Relaxed structures: amorphous Zr37La36Hf27 oxynitride with 30% N

A learned potential made each cell by melting and quenching, and DFT then relaxed it at 0 K.

A cell of the glass, with its volume free (Hf10La14N18O42Zr14), relaxed in r2SCAN+rVV10:
98
Lattice="11.2557 0 0 0 11.2557 0 0 0 11.2557" pbc="T T T"
O 0.04 3.083 0.069
O 8.877 0.65 0.243
O 5.989 9.322 0.157
Hf 6.344 7.283 0.452
Zr 7.487 2.294 0.556
O 1.98 5.85 0.614
La 9.51 5.003 0.749
Zr 4.438 2.784 1.04
Zr 7.673 10.286 1.035
Hf 10.674 1.375 1.076
O 4.536 6.56 1.067
La 10.807 9.036 1.236
N 4.243 0.756 1.266
Zr 1.601 3.85 1.4
Hf 3.11 8.11 1.867
O 9.017 2.714 2.03
O 6.269 3.112 2.14
O 10.049 6.984 2.067
O 7.066 6.418 2.166
O 0.079 4.754 2.344
O 0.847 2.087 2.425
N 7.078 0.412 2.456
N 8.454 9.133 2.549
O 10.405 11.108 2.492
N 3.373 3.594 2.589
N 1.305 8.671 2.709
N 4.295 9.421 2.935
Hf 4.924 0.043 3.059
La 5.138 5.235 3.388
O 3.218 6.723 3.447
Hf 8.505 7.143 3.358
La 1.375 11.045 3.649
Hf 7.246 2.187 3.727
La 0.702 6.58 3.797
La 10.586 3.349 4.021
Hf 8.973 10.647 3.951
O 3.447 0.963 4.146
O 9.136 5.233 4.096
O 8.896 1.39 4.607
Zr 2.705 2.887 4.629
O 6.012 0.874 4.785
O 1.325 4.384 4.841
N 6.65 3.698 5.019
O 7.213 6.788 5.093
O 9.769 7.797 5.082
La 3.65 8.324 5.146
O 1.001 1.715 5.192
O 10.553 10.541 5.196
O 4.071 4.359 5.316
O 7.708 9.811 5.432
O 2.129 10.038 5.573
Zr 8.058 4.892 5.925
O 1.499 7.162 5.933
O 9.753 3.81 6.399
Zr 8.322 7.99 6.381
Hf 6.537 11.157 6.433
La 10.471 1.328 6.583
O 3.234 2.551 6.735
Zr 5.267 3.395 6.81
O 4.271 6.926 6.797
La 0.384 8.984 6.775
O 5.069 9.923 6.882
La 2.441 5.253 7.001
La 3.127 0.242 7.079
O 5.739 1.482 7.508
O 8.112 0.334 7.641
N 8.527 6.258 7.737
N 7.259 3.777 7.757
O 9.249 8.934 7.918
O 0.548 0.044 8.084
O 2.303 9.202 8.129
O 0.564 3.741 8.169
O 4.741 4.483 8.437
Zr 9.915 4.202 8.509
La 4.271 8.143 8.603
Hf 7.485 1.99 8.733
O 9.625 2.1 8.716
N 2.619 6.284 9.185
Hf 9.248 7.37 9.441
La 9.715 10.806 9.445
Zr 6.765 4.981 9.47
N 3.291 0.172 9.561
La 1.461 2.169 9.624
O 11.207 8.619 9.735
N 10.586 5.857 9.879
Zr 1.71 10.098 9.928
O 5.426 6.636 9.952
N 8.184 3.538 10.33
Zr 1.181 6.933 10.337
N 6.429 1.11 10.42
Zr 3.796 5.321 10.61
N 7.887 6.427 10.666
O 8.779 9.147 10.816
Zr 4.834 11.125 10.835
N 0.372 0.139 11.021
N 2.922 3.415 11.022
O 5.589 4.155 11.058
N 2.45 8.651 11.145

A cell of the glass, with its volume free (Hf10La14N18O42Zr14), relaxed in r2SCAN+rVV10:
98
Lattice="11.2526 0 0 0 11.2526 0 0 0 11.2526" pbc="T T T"
Zr 4.223 5.678 0.062
O 6.07 1.339 0.23
La 0.01 1.434 0.336
O 2.597 1.638 0.379
O 7.136 8.181 0.492
O 4.208 7.65 0.609
N 0.975 10.488 0.591
O 4.196 10.232 0.682
O 8.965 0.557 0.981
N 8.76 5.413 1.051
O 4.639 3.375 1.241
La 6.935 3.432 1.236
O 6.014 5.772 1.224
Hf 2.626 3.299 1.641
O 10.368 8.795 1.605
Hf 0.999 5.927 1.812
N 0.559 3.817 1.906
O 3.038 5.466 1.878
O 1.588 7.989 1.978
Zr 3.387 8.767 2.143
La 4.743 0.827 2.194
La 8.446 8.015 2.285
Zr 0.449 10.084 2.469
O 11.196 0.86 2.755
O 2.666 10.508 2.804
Zr 9.093 0.973 2.948
Hf 9.484 4.82 2.92
O 7.223 1.845 3.038
O 2.829 2.165 3.259
La 5.258 5.897 3.335
N 10.738 6.293 3.33
O 9.741 2.919 3.776
N 9.056 10.396 3.832
O 3.998 7.915 3.873
N 7.803 5.315 4.015
O 5.467 10.679 3.952
Zr 0.669 3.062 4.181
N 6.788 8.121 4.25
O 5.216 3.915 4.289
O 1.931 4.668 4.382
O 0.801 9.61 4.485
Hf 7.203 10.159 4.85
La 2.781 11.215 4.967
La 7.165 3.159 5.203
La 0.73 6.436 5.381
Zr 8.03 6.853 5.424
O 1.55 1.881 5.534
Hf 10.443 9.94 5.596
Hf 5.034 8.22 5.662
La 3.645 3.544 5.895
O 7.51 0.692 5.988
O 11.251 4.045 5.979
O 4.283 1.373 6.14
O 8.769 8.879 6.07
O 9.746 6.346 6.409
O 3.655 9.526 6.388
O 4.008 6.658 6.527
O 6.29 9.566 6.635
O 6.564 6.914 6.738
N 10.559 0.292 6.804
O 0.275 8.952 7.04
N 8.792 3.219 7.261
N 5.911 4.112 7.326
Zr 8.806 1.172 7.422
Hf 10.183 4.74 7.566
La 1.142 2.06 7.835
O 0.947 6.107 7.778
La 5.172 11.243 7.761
La 2.483 8.14 7.977
Zr 5.242 5.89 8.125
O 2.775 3.729 8.242
La 7.984 8.6 8.397
Zr 10.979 10.16 8.676
O 6.887 1.642 8.77
Hf 7.367 3.678 8.786
O 3.238 0.866 8.925
O 9.15 0.094 9.127
N 0.001 3.802 9.193
N 8.689 5.416 9.27
O 4.037 9.581 9.307
Hf 1.598 5.11 9.404
O 3.477 6.276 9.379
N 6.13 7.396 9.408
O 0.694 0.573 9.535
N 1.387 9.239 9.616
N 9.927 8.766 9.757
O 6.738 10.301 9.777
La 4.256 2.621 9.994
N 5.882 4.702 10.099
Zr 2.528 10.785 10.416
Hf 7.774 0.802 10.529
N 8.584 2.836 10.656
Zr 9.87 4.545 10.713
Zr 5.452 8.983 10.655
Zr 7.257 6.265 10.786
O 2.772 4.231 10.893
N 0.518 6.177 11.072
Zr 0.144 8.377 11.064

A cell of the glass, with its volume free (Hf11La13N19O43Zr15), relaxed in r2SCAN+rVV10:
101
Lattice="11.3934 0 0 0 11.3934 0 0 0 11.3934" pbc="T T T"
O 7.65 1.663 0.011
O 4.289 2.467 0.098
N 2.707 8.914 0.063
N 3.495 5.783 0.181
N 1.897 0.23 0.343
Zr 2.772 3.897 0.316
La 1.142 6.981 0.547
O 11.15 9.039 0.563
N 10.348 1.487 0.696
Hf 6.683 11.158 0.809
O 10.634 5.344 0.886
O 6.208 6.972 0.968
O 0.929 3.273 1.106
N 8.669 10.629 1.121
O 6.245 4.031 1.25
Hf 3.479 10.352 1.218
La 8.223 5.582 1.399
N 5.426 9.653 1.4
Hf 0.659 1.206 1.715
O 8.92 7.903 1.702
Hf 8.648 1.859 2.022
Hf 5.177 2.462 2.09
O 3.369 3.743 2.215
La 4.681 5.691 2.39
Hf 10.051 9.5 2.365
N 6.675 1.093 2.473
Hf 11.203 4.314 2.557
O 1.22 5.902 2.574
O 3.701 1.061 2.703
N 9.171 3.715 2.703
La 6.799 8.458 2.97
O 0.195 10.978 2.952
O 2.857 9.973 3.134
O 0.6 2.433 3.491
O 6.774 6.16 3.519
O 9.325 1.007 3.695
O 5.27 3.575 3.744
N 11.34 8.35 3.832
O 8.726 9.531 3.969
Zr 4.163 11.255 4.307
La 2.87 3.194 4.418
Zr 1.243 9.817 4.425
O 11.231 4.947 4.546
O 2.997 5.583 4.525
Zr 1.062 6.711 4.52
O 5.738 10.133 4.513
La 7.169 4.327 4.858
La 7.578 0.076 4.98
Zr 10.492 1.946 5.073
O 2.349 8.141 5.277
N 4.187 1.499 5.601
O 2.72 10.743 5.768
N 9.358 3.385 5.915
La 9.758 8.673 5.941
O 6.908 2.179 6.048
Zr 3.975 6.104 6.174
O 5.211 7.633 6.152
O 5.176 4.521 6.282
Hf 10.073 5.304 6.254
O 0.666 1.504 6.391
N 0.033 6.865 6.449
O 0.225 10.026 6.401
N 9.468 0.686 6.507
N 8.385 6.538 6.687
O 7.69 9.586 6.847
Zr 2.571 1.047 7.006
O 2.753 3.244 6.976
Zr 5.222 2.573 7.16
Hf 6.686 8.049 7.384
Zr 8.501 2.306 7.502
La 2.75 8.989 7.472
Zr 11.023 0.077 7.831
N 2.726 6.336 7.776
O 7.542 4.07 8.188
O 10.392 4.892 8.197
N 4.201 1 8.346
O 6.762 1.501 8.517
Zr 0.439 6.671 8.481
O 5.192 9.233 8.463
Zr 2.778 4.363 8.638
N 1.688 11.296 8.741
Hf 8.487 5.786 8.794
O 4.676 3.87 8.878
Zr 5.743 11.147 9.041
O 9.831 1.82 9.102
O 7.1 7.241 9.231
O 1.171 8.416 9.153
O 10.004 7.152 9.408
N 10.392 10.496 9.609
N 2 2.891 9.91
O 1.121 5.392 9.951
Zr 3.023 1.154 10.145
O 7.434 10.652 10.17
La 6.437 3.402 10.349
La 10.891 3.68 10.483
Zr 0.979 10.052 10.492
Hf 9.245 0.519 10.639
O 8.466 4.782 10.565
La 4.807 7.723 10.813
La 8.916 8.711 10.754
O 4.83 11.356 10.838

A cell of the glass, with its volume free (Hf10La14N18O42Zr14), relaxed in r2SCAN+rVV10:
98
Lattice="11.3754 0 0 0 11.3754 0 0 0 11.3754" pbc="T T T"
O 0.696 3.57 0.344
O 9.923 7.934 0.337
O 1.166 6.819 0.648
Zr 9.95 10.097 0.553
O 3.445 8.815 0.854
La 10.562 5.671 1.128
O 6.151 0.062 1.325
O 6.25 8.491 1.341
La 6.289 4.707 1.494
O 7.155 2.507 1.668
Hf 1.551 9.018 1.715
La 1.8 1.647 1.786
O 8.344 5.924 2.028
O 9.276 11.137 2.182
N 4.4 5.913 2.28
Zr 4.5 7.931 2.383
Zr 7.089 9.998 2.605
N 1.514 10.828 2.634
O 2.192 3.863 2.704
O 3.881 1.012 2.77
Zr 5.79 1.584 2.871
O 11.322 8.616 2.921
La 9.047 2.077 3.066
O 8.481 8.657 3.235
O 11.309 1.943 3.303
N 2.629 8.276 3.382
O 10.853 6.044 3.588
Hf 3.592 4.71 3.721
N 5.381 3.495 3.757
N 5.45 9.354 3.765
N 7.205 0.473 3.909
Zr 8.676 6.86 3.854
La 3.328 10.621 4.19
La 11.111 10.807 4.189
Zr 1.003 7.447 4.273
La 0.405 3.966 4.508
O 9.33 3.883 4.707
O 2.125 5.795 4.836
O 6.813 6.784 4.818
O 3.292 3.588 5.608
Hf 7.97 0.154 5.831
Hf 5.354 3.225 5.832
O 0.562 8.729 5.807
Zr 5.702 8.859 5.831
O 9.36 10.002 5.791
O 9.161 7.096 5.858
O 1.757 11.214 5.859
N 9.891 1.305 6.012
N 7.203 2.199 6.294
Hf 8.947 3.111 6.518
N 3.798 8.831 6.567
Zr 7.159 6.197 6.743
O 4.692 1.523 6.799
O 0.641 4.045 6.814
N 6.428 10.536 6.801
Hf 10.06 8.492 6.94
N 5.624 4.867 7.018
Hf 1.981 9.641 7.215
La 2.468 1.852 7.339
La 2.779 5.324 7.319
O 8.66 4.976 7.645
N 6.333 7.835 7.583
O 11.194 6.93 7.662
Zr 10.23 0.688 7.954
Hf 6.295 1.244 8.027
N 8.298 0.256 8.245
Zr 10.929 5.017 8.225
O 0.008 10.118 8.237
N 9.877 2.895 8.567
Zr 4.414 7.985 8.61
O 8.905 8.515 8.568
O 2.64 11.015 8.555
N 3.421 3.54 8.677
Zr 7.255 9.764 8.695
O 2.333 8.314 8.808
O 0.714 1.509 8.933
N 6.79 2.809 9.303
Zr 5.17 4.231 9.343
O 1.177 5.35 9.328
O 4.144 6.157 9.31
O 5.983 0.07 9.63
Hf 8.338 4.164 9.653
La 0.29 7.661 9.922
O 5.609 8.907 9.891
Hf 1.16 11.178 9.983
O 9.946 5.555 10.066
Zr 10.917 2.517 10.44
O 6.957 5.447 10.394
N 10.604 0.563 10.894
N 8.237 10.038 10.928
La 7.744 1.053 11.04
La 7.724 7.638 11.119
O 2.514 0.517 11.201
O 0.65 9.623 11.236
O 9.136 3.207 11.284
O 4.676 4.002 11.338
La 2.614 5.02 11.328
La 4.531 10.625 11.254

A cell of the glass, with its volume free (Hf11La14N18O44Zr14), relaxed in r2SCAN+rVV10:
101
Lattice="11.498 0 0 0 11.498 0 0 0 11.498" pbc="T T T"
O 9.169 2.856 0.205
N 0.197 8.321 0.171
Zr 7.734 8.074 0.272
La 6.761 3.634 0.374
Zr 7.826 0.092 0.569
O 1.248 1.276 0.779
Hf 11.205 6.476 0.818
Zr 10.768 1.8 0.934
O 9.134 6.725 0.921
O 1.884 6.298 1.051
Hf 4.013 7.019 1.051
La 2.978 2.865 1.222
La 1.499 10.271 1.244
N 5.965 7.857 1.277
N 5.965 10.927 1.364
N 9.672 0.278 1.743
O 7.264 1.772 1.776
O 3.758 9.179 1.778
O 5.094 3.079 2.28
O 3.495 0.879 2.427
O 11.054 2.769 2.645
Hf 5.557 1.083 2.715
O 3.994 5.93 2.716
O 11.262 5.89 2.747
Zr 5.669 9.316 2.759
Zr 1.838 5.9 3.192
Hf 9.521 10.394 3.23
N 2.394 3.814 3.341
O 10.694 8.796 3.327
O 7.836 9.221 3.348
La 9.213 6.802 3.437
N 1.151 10.831 3.425
La 8.775 2.338 3.662
N 2.144 7.793 3.793
O 8.53 4.725 4.106
O 5.043 11.057 4.11
La 4.585 4.156 4.246
Zr 2.812 0.194 4.255
Zr 0.726 3.081 4.314
O 6.642 1.66 4.372
O 5.408 8.129 4.482
Zr 0.872 9.167 4.55
O 9.436 0.134 4.692
O 0.699 5.052 5.154
N 1.488 1.484 5.336
O 4.103 1.995 5.31
Hf 3.587 7.899 5.327
O 10.383 2.747 5.389
O 2.791 9.921 5.432
O 3.378 5.846 5.555
O 9.663 7.417 5.724
La 7.277 8.432 5.936
Zr 5.85 0.586 5.984
La 9.843 4.846 6.17
O 11.48 9.859 6.347
La 10.879 0.673 6.532
O 1.615 7.728 6.465
N 6.937 10.456 6.627
Zr 1.754 5.689 6.817
Zr 2.808 1.937 6.966
O 7.815 5.478 7.231
O 4.309 8.298 7.211
O 4.148 0.267 7.281
O 6.544 2.064 7.27
Hf 10.996 8.131 7.329
O 1.571 3.671 7.445
O 11.308 6.065 7.672
Hf 6.586 4.048 7.89
La 2.595 9.894 7.864
O 1.513 0.723 8.144
O 4.064 2.748 8.34
N 5.023 5.217 8.304
O 9.497 0.816 8.373
O 10.097 3.787 8.431
N 9.508 8.619 8.605
La 7.968 10.551 8.785
O 2.233 5.706 9.044
N 0.789 8.65 8.985
La 5.147 7.374 9.193
Zr 0.465 4.074 9.3
La 9.091 5.947 9.329
La 5.221 1.073 9.42
N 7.578 3.903 9.611
Hf 9.064 2.353 9.66
Zr 3.83 4.321 9.657
O 5.74 9.92 9.831
O 7.302 7.188 10.09
Hf 1.471 1.023 10.171
O 11.173 2.278 10.242
Hf 1.581 7.326 10.248
N 7.51 1.012 10.317
O 2.082 3.098 10.277
Hf 10.677 9.394 10.275
N 11.349 5.589 10.524
N 3.206 11.428 10.624
N 3.381 8.235 10.714
O 0.115 11.094 10.671
O 4.809 2.885 10.926
O 4.521 5.618 11.175
N 8.722 9.789 11.251
Zr 4.475 10.003 11.365

A cell of the glass, with its volume free (Hf10La14N18O42Zr14), relaxed in r2SCAN+rVV10:
98
Lattice="11.3116 0 0 0 11.3116 0 0 0 11.3116" pbc="T T T"
O 6.848 8.628 0.173
O 6.386 2.49 0.384
Hf 8.616 10.39 0.601
La 8.469 3.454 1.01
O 9.066 1.012 1.103
N 1.938 5.763 1.099
O 7.554 5.703 1.329
La 2.917 3.644 1.389
O 10.357 5.256 1.496
O 3.852 7.77 1.533
O 9.241 8 1.625
O 10.583 10.336 1.579
N 1.054 8.373 1.715
Zr 5.62 8.721 1.831
N 1.404 1.373 1.881
La 5.915 1.119 2.26
O 7.283 10.197 2.284
O 4.632 10.389 2.258
La 2.355 10.277 2.356
Hf 10.559 0.925 2.572
O 10.017 2.872 2.841
Hf 2.175 6.907 2.84
Zr 8.171 6.843 3.004
O 4.117 2.562 3.084
O 7.146 2.968 3.059
Zr 10.8 8.504 3.116
N 6.205 7.354 3.215
La 5.702 4.639 3.401
Hf 10.858 4.707 3.401
O 1.44 3.835 3.519
Hf 2.184 1.907 3.912
O 3.554 5.734 3.905
N 0.385 6.651 3.878
N 9.131 0.43 4.057
N 8.833 5.243 4.12
O 2.902 8.482 4.146
O 8.844 8.471 4.3
N 0.343 9.942 4.261
Zr 7.642 10.326 4.335
O 6.201 0.468 4.55
O 0.37 1.353 4.606
N 2.887 0.07 5
La 8.502 2.768 4.977
La 4.869 7.558 5.109
O 10.847 4.235 5.449
Hf 10.464 11.18 5.523
O 6.066 3.912 5.621
O 2.837 2.909 5.689
Zr 1.86 9.503 5.688
N 6.289 9.369 5.78
La 1.679 5.063 5.859
Zr 4.79 10.915 5.973
Zr 9.436 5.738 6.153
O 7.383 6.667 6.153
Hf 4.679 2.793 6.509
O 8.827 10.303 6.467
O 1.583 7.549 6.791
Hf 7.867 8.497 6.784
O 10.239 1.443 6.941
O 4.404 6.292 7.008
O 0.497 10.415 6.987
La 1.484 1.342 7.068
N 8.531 4.309 7.2
N 5.159 1.026 7.295
O 9.748 7.698 7.261
N 3.486 9.545 7.274
O 11.142 5.579 7.608
La 6.47 5.283 7.799
O 1.554 3.502 7.981
Zr 3.285 7.468 8.126
N 4.663 3.655 8.307
Zr 0.151 7.409 8.294
La 10.405 3.48 8.507
O 7.198 8.153 8.647
La 9.475 11.113 8.776
O 2.307 0.693 9.059
Zr 2.984 10.153 9.318
Zr 2.921 4.03 9.382
N 2.233 6.076 9.365
O 1.404 8.778 9.38
O 10.993 1.354 9.81
La 5.504 1.624 9.774
N 4.275 8.186 9.799
Hf 6.152 9.455 9.835
N 7.451 11.061 10.143
O 4.659 10.813 10.238
O 9.537 4.696 10.339
O 11.012 7.121 10.389
N 9.769 9.482 10.426
O 3.27 2.337 10.742
O 1.067 3.56 10.782
Zr 1.377 1.332 10.887
La 8.635 6.965 10.921
O 4.221 4.946 11.026
Zr 3.395 6.702 11.109
Hf 0.285 9.096 11.233
O 1.741 10.582 11.203
Zr 0.283 5.358 11.271
